KCuTeN2 (P-4m2)

This crystal was derived from KCuWN2 (P-4m2; itself a randomly generated crystal) by replacing W by Te.

How was it computed?
Structure relaxed by PBE in the program GPAW. Also run on that structure: LAK (VASP). Relaxed separately: the machine-learned potential PET-OMat-S.

Computing times, on virtual CPUs of a shared server
Method | k-points | One run
PBE (GPAW) | 9×9×6 | 2 min on 2 CPUs
LAK (VASP) | 9×9×6 | not given
HSE03 (VASP) | 5×5×3 | not given
PET-OMat-S | n/a | under 1 s on 1 CPU
One run is the wall time to compute the 5-atom cell from scratch, at fixed geometry with those k-points, plus any analysis of its bands, orbitals and charges, which differs between methods.

A machine-learned potential finds that this structure, once disturbed, distorts and gains at least 294 meV per atom. The density of states is a broadened average over interpolated bands, and can be 20% or more from the value at the Fermi level itself. The orbitals' densities at the program's own Fermi level add up to more than the PBE density of states. Two such values in three are over 10% too low, and some by half.

Where are the atoms?
The crystal is tetragonal (P-4m2). Its primitive cell in extended XYZ format, in Å:
5
Lattice="4.0215 0 0 0 4.0215 0 0 0 6.1367" pbc="T T T"
N 0 2.011 3.993
N 2.011 0 2.143
K 0 0 0
Cu 0 0 3.068
Te 2.011 2.011 3.068

What is known of its stability?
At 0 K, PET-OMat-S finds it unstable, with imaginary vibration at the zone centre (down to 224i cm⁻¹). In PBE it is unstable against its elements.

What does the calculation predict?
Method | Formation energy (eV/atom) | Volume per atom (Å³) | Density of states at E_F (states/eV per atom)
PBE | 0.710 | 19.85 | 0.41
PET-OMat-S | 0.659 | 19.88 | n/a
LAK | n/a | n/a | 0.33

It has no band gap in PBE, and the states at the Fermi level are mainly Cu d and N p. With 12×12×7 k-points in place of 9×9×6, PBE gives a density of states at E_F of 0.51 states/eV per atom.